Relaxed structures from a DFT study of the aqueous cleavage of the Si-Si bond of SiH2(OH)-Si(SiH3)2GeH3 (a cluster model of SiGe) by F⁻; 3 further explicit waters

They can include metastable forms and fragments. Learned potentials proposed many of the starting structures.

The reactants' complex (1 F, 1 Ge, 18 H, 4 O and 4 Si atoms, charge -1, singlet), relaxed in B3LYP-D4 in a continuum of water:
28
pbc="F F F"
O -0.715 -1.653 1.304
Si 0.777 -1.693 0.592
Si 1.006 -0.085 -1.108
Si 3.275 0.178 -1.628
Si -0.122 -0.785 -3.038
Ge 0.112 2.033 -0.442
F -1.131 0.051 3.064
O -3.487 0.715 2.035
O -3.074 -1.188 -0.064
O 1.128 1.329 3.322
H -0.877 -0.954 2.038
H 1.844 -1.495 1.61
H 0.943 -3.046 -0.002
H 4.028 0.665 -0.441
H 3.453 1.163 -2.729
H 3.875 -1.113 -2.061
H 0.124 0.157 -4.163
H -1.59 -0.843 -2.801
H 0.333 -2.139 -3.454
H 0.019 2.976 -1.661
H -1.297 1.877 0.161
H 1.022 2.71 0.606
H -2.618 0.526 2.47
H -3.47 0.127 1.251
H -2.204 -1.405 0.347
H -2.852 -0.79 -0.919
H 1.243 1.822 2.496
H 0.256 0.861 3.213

The products' complex (1 F, 1 Ge, 18 H, 4 O and 4 Si atoms, charge -1, singlet), relaxed in B3LYP-D4 in a continuum of water:
28
pbc="F F F"
O 0.699 -2.597 0.671
Si 2.12 -2.593 -0.027
Si -0.164 1.367 -0.7
Si -0.182 2.375 -2.816
Si -1.723 2.438 0.684
Ge 2.014 1.615 0.258
F 2.091 -1.799 -1.472
O -1.603 -2.848 -0.58
O -0.185 -0.958 2.521
O -2.73 -1.135 1.349
H -0.501 -0.072 -0.839
H 3.171 -1.871 0.738
H 2.618 -3.944 -0.41
H 0.183 3.811 -2.691
H 0.799 1.723 -3.725
H -1.527 2.291 -3.446
H -3.115 2.225 0.205
H -1.45 3.901 0.672
H -1.625 1.962 2.088
H 3.111 1.051 -0.668
H 2.117 0.897 1.619
H 2.303 3.114 0.487
H -0.702 -2.803 -0.132
H -1.885 -3.769 -0.491
H 0.214 -1.556 1.814
H 0.288 -0.117 2.436
H -2.45 -1.745 0.63
H -1.887 -0.963 1.825

An intermediate (1 F, 1 Ge, 18 H, 4 O and 4 Si atoms, charge -1, singlet), relaxed in B3LYP-D4 in a continuum of water:
28
pbc="F F F"
O 0.022 -0.099 2.702
Si 0.948 1.234 2.802
Si 0.828 -0.204 -1.422
Si 2.477 1.363 -2.022
Si 0.069 -0.556 -3.622
Ge -0.852 1.447 -0.886
F 1.932 1.095 4.096
O 0.701 -2.188 1.306
O -2.623 -0.469 1.935
O -1.929 -3.016 1.121
H 0.342 -0.919 2.195
H 0.089 2.395 3.084
H 1.85 1.393 1.647
H 3.069 2.055 -0.833
H 3.643 0.72 -2.709
H 2.063 2.476 -2.939
H -0.196 0.658 -4.462
H 1.032 -1.371 -4.428
H -1.213 -1.33 -3.664
H -2.275 0.831 -0.702
H -1.08 2.609 -1.903
H -0.593 2.182 0.464
H 0.844 -1.736 0.433
H -0.195 -2.598 1.221
H -2.738 0.044 1.118
H -1.723 -0.224 2.248
H -2.218 -3.651 1.794
H -2.275 -2.141 1.426

An intermediate (1 F, 1 Ge, 18 H, 4 O and 4 Si atoms, charge -1, singlet), relaxed in B3LYP-D4 in a continuum of water:
28
pbc="F F F"
O 1.906 1.431 1.02
Si 0.147 1.707 0.736
Si -0.036 0.267 -1.144
Si -1.501 -1.547 -0.93
Si -0.853 1.488 -2.969
Ge 2.041 -0.672 -1.888
F -1.689 1.898 0.605
O 1.945 -1.101 1.952
O -2.76 -0.032 2.263
O -0.541 -1.604 3.049
H 2.486 1.61 0.265
H -0.093 1.297 2.141
H 0.284 3.155 0.405
H -2.914 -1.113 -0.77
H -1.434 -2.394 -2.155
H -1.15 -2.416 0.224
H -2.208 2.042 -2.699
H 0.041 2.636 -3.289
H -0.951 0.651 -4.198
H 1.941 -1.211 -3.335
H 3.181 0.374 -1.87
H 2.501 -1.855 -1.002
H 2.008 -0.175 1.586
H 2.097 -1.676 1.187
H -2.419 0.669 1.668
H -1.966 -0.554 2.513
H 0.337 -1.404 2.638
H -0.403 -1.472 3.998

A reactant or product on its own (1 Ge, 12 H, 1 O and 4 Si atoms, singlet), relaxed in B3LYP-D4 in a continuum of water:
18
pbc="F F F"
O -2.854 1.189 0.483
Si -1.349 1.243 1.203
Si 0.197 -0.092 0.053
Si 2.284 0.007 1.115
Si -0.576 -2.304 0.003
Ge 0.383 0.737 -2.188
H -2.91 1.343 -0.472
H -0.854 2.646 1.27
H -1.579 0.76 2.586
H 2.19 -0.51 2.506
H 3.279 -0.813 0.375
H 2.776 1.41 1.167
H -0.735 -2.834 1.384
H -1.895 -2.376 -0.681
H 0.379 -3.178 -0.728
H 0.955 2.17 -2.187
H 1.315 -0.161 -3.027
H -1.004 0.766 -2.863
